Relaxed structures from a DFT study of a free-standing (111) film of 5 cation layers cut from monoclinic (P21/c) HfO2; 1×2 cell, bare

They can include metastable forms, forms that only their symmetry keeps from distorting, and reference structures, such as a clean host or a free molecule. Many lattices were held, and may come from another functional. Learned potentials proposed many of the starting structures, and made any amorphous part.

A film (40 Hf and 80 O atoms), relaxed in r2SCAN+rVV10:
120
Lattice="7.2621 0 0 -6.2092 13.3828 0 0 0 27.4" pbc="T T F"
O -1.141 6.062 6.976
O -4.246 12.753 6.976
O 1.751 5.372 7.237
O -1.353 12.064 7.237
O -0.327 1.212 7.312
O -3.432 7.904 7.312
O 3.46 2.053 7.497
O 0.356 8.744 7.497
Hf 1.62 1.065 7.923
Hf -1.485 7.756 7.923
Hf 5.177 0.65 7.987
Hf 2.073 7.341 7.987
Hf 3.172 4.081 8.246
Hf -0.121 4.842 8.167
Hf 0.068 10.772 8.246
Hf -3.226 11.533 8.167
O 1.268 3.202 8.578
O 5.224 4.097 8.627
O -1.837 9.893 8.578
O 2.119 10.788 8.627
O 0.161 6.621 9.096
O -2.944 13.312 9.096
O 3.08 5.921 9.24
O -0.025 12.612 9.24
O 5.465 1.621 9.751
O 2.36 8.312 9.751
O 1.099 0.955 9.951
O -2.006 7.647 9.951
O 3.254 3.38 10.173
O 0.15 10.071 10.173
O -0.139 4.387 10.362
O -3.243 11.078 10.362
Hf 5.263 3.406 10.677
Hf 2.158 10.098 10.677
Hf 1.354 2.921 10.8
Hf -1.75 9.612 10.8
Hf 6.499 0.229 10.969
Hf 3.395 6.92 10.969
Hf -0.469 6.46 11.088
Hf -3.573 13.151 11.088
O -2.359 5.477 11.409
O -5.463 12.168 11.409
O 1.508 6.518 11.611
O -1.596 13.209 11.611
O -0.458 2.208 11.797
O -3.562 8.899 11.797
O 2.364 1.519 12.058
O -0.741 8.21 12.058
O 1.832 3.957 12.511
O -1.272 10.649 12.511
O 4.658 3.236 12.747
O 1.553 9.927 12.747
O -0.41 5.591 13.029
O -3.515 12.283 13.029
O 3.467 6.647 13.19
O 0.362 13.338 13.19
Hf -2.31 5.177 13.624
Hf 1.57 5.679 13.56
Hf -5.415 11.869 13.624
Hf -1.534 12.37 13.56
Hf 6.19 2.04 13.841
Hf 2.808 2.541 13.776
Hf 3.085 8.732 13.841
Hf -0.296 9.233 13.776
O 4.293 1.072 14.21
O 1.188 7.764 14.21
O 0.908 2.128 14.372
O -2.197 8.819 14.372
O 3.102 4.483 14.653
O -0.003 11.174 14.653
O -1.335 3.761 14.889
O -4.44 10.453 14.889
O -1.866 6.2 15.342
O -4.971 12.891 15.342
O 0.956 5.511 15.603
O -2.149 12.202 15.603
O 6.251 1.201 15.79
O 3.147 7.892 15.79
O 2.857 2.242 15.991
O -0.248 8.934 15.991
Hf 0.966 1.259 16.312
Hf -2.138 7.95 16.312
Hf 4.365 0.799 16.431
Hf 1.261 7.49 16.431
Hf -0.857 4.798 16.6
Hf -3.961 11.489 16.6
Hf 2.497 4.312 16.723
Hf -0.608 11.004 16.723
O 0.636 3.332 17.038
O -2.469 10.023 17.038
O 4.506 4.338 17.227
O 1.401 11.03 17.227
O 2.504 0.072 17.449
O -0.601 6.763 17.449
O 2.295 6.098 17.65
O -0.81 12.789 17.65
O 4.68 1.797 18.161
O 1.575 8.489 18.161
O 0.336 1.098 18.304
O -2.768 7.789 18.304
O 2.536 3.622 18.773
O -0.77 4.516 18.822
O -0.569 10.313 18.773
O -3.875 11.208 18.822
Hf 0.619 2.876 19.233
Hf 4.587 3.638 19.155
Hf -2.486 9.568 19.233
Hf 1.483 10.329 19.155
Hf 5.687 0.377 19.413
Hf 2.582 7.068 19.413
Hf -1.122 6.654 19.478
Hf -4.227 13.345 19.478
O 4.3 5.666 19.903
O 1.195 12.357 19.903
O 0.825 6.506 20.088
O -2.28 13.197 20.088
O 6.009 2.346 20.163
O 2.904 9.037 20.163
O 1.639 1.657 20.424
O -1.465 8.348 20.424
